Relaxed surfaces of MgMnO3 (R-3)

Miller indices refer to the conventional cell with roughly a = 4.9 Å, c = 13.7 Å. A slab's termination, or an adsorbate's site, needn't be the most stable one. Unless it was free, the lattice is the bulk crystal's, which may come from another functional.

A (0001) slab with H added as an adsorbate (1 H, 4 Mg, 4 Mn and 12 O atoms, net moment 13 μB), relaxed in r2SCAN+U with the first 6 atoms held:
21
Lattice="4.9426 0 0 -2.4713 4.2804 0 0 0 22.7488" pbc="T T F"
Mg 0.002 0.001 6.547
O 1.886 0.031 6.751
O 3.976 1.617 6.753
O 1.556 2.635 6.753
Mn 0 2.854 7.739
Mn 2.473 1.427 7.876
O 0.822 1.534 8.872
O -1.555 2.801 8.88
O 0.722 4.222 8.89
Mg 0.002 0.007 9.951
Mg -0.026 2.838 10.332
O -0.65 1.329 11.468
O 1.61 2.909 11.467
O -0.971 4.165 11.519
Mn 2.407 1.38 12.422
Mn 2.343 4.182 12.651
Mg -0.14 2.787 13.01
O 3.247 0.106 13.548
O 2.966 2.779 13.611
O 0.682 1.206 13.788
H 0.889 0.907 14.676

A (0001) slab (4 Mg, 4 Mn and 12 O atoms, net moment 12 μB), relaxed in r2SCAN+U with the first 6 atoms held:
20
Lattice="4.9426 0 0 -2.4713 4.2804 0 0 0 22.7488" pbc="T T F"
Mg 0.002 0.001 6.547
O 1.886 0.031 6.751
O 3.976 1.617 6.753
O 1.556 2.635 6.753
Mn 0 2.854 7.739
Mn 2.473 1.427 7.876
O 0.823 1.549 8.877
O -1.542 2.794 8.876
O 0.718 4.219 8.879
Mg 0 0 9.855
Mg 0.001 2.855 10.423
O 1.543 0.061 11.403
O 4.12 1.307 11.401
O 1.754 2.918 11.399
Mn 2.471 1.428 12.403
Mn 0.001 0.001 12.539
O 3.387 0.221 13.526
O 0.967 1.239 13.525
O 3.058 2.825 13.527
Mg -0.001 2.855 13.726
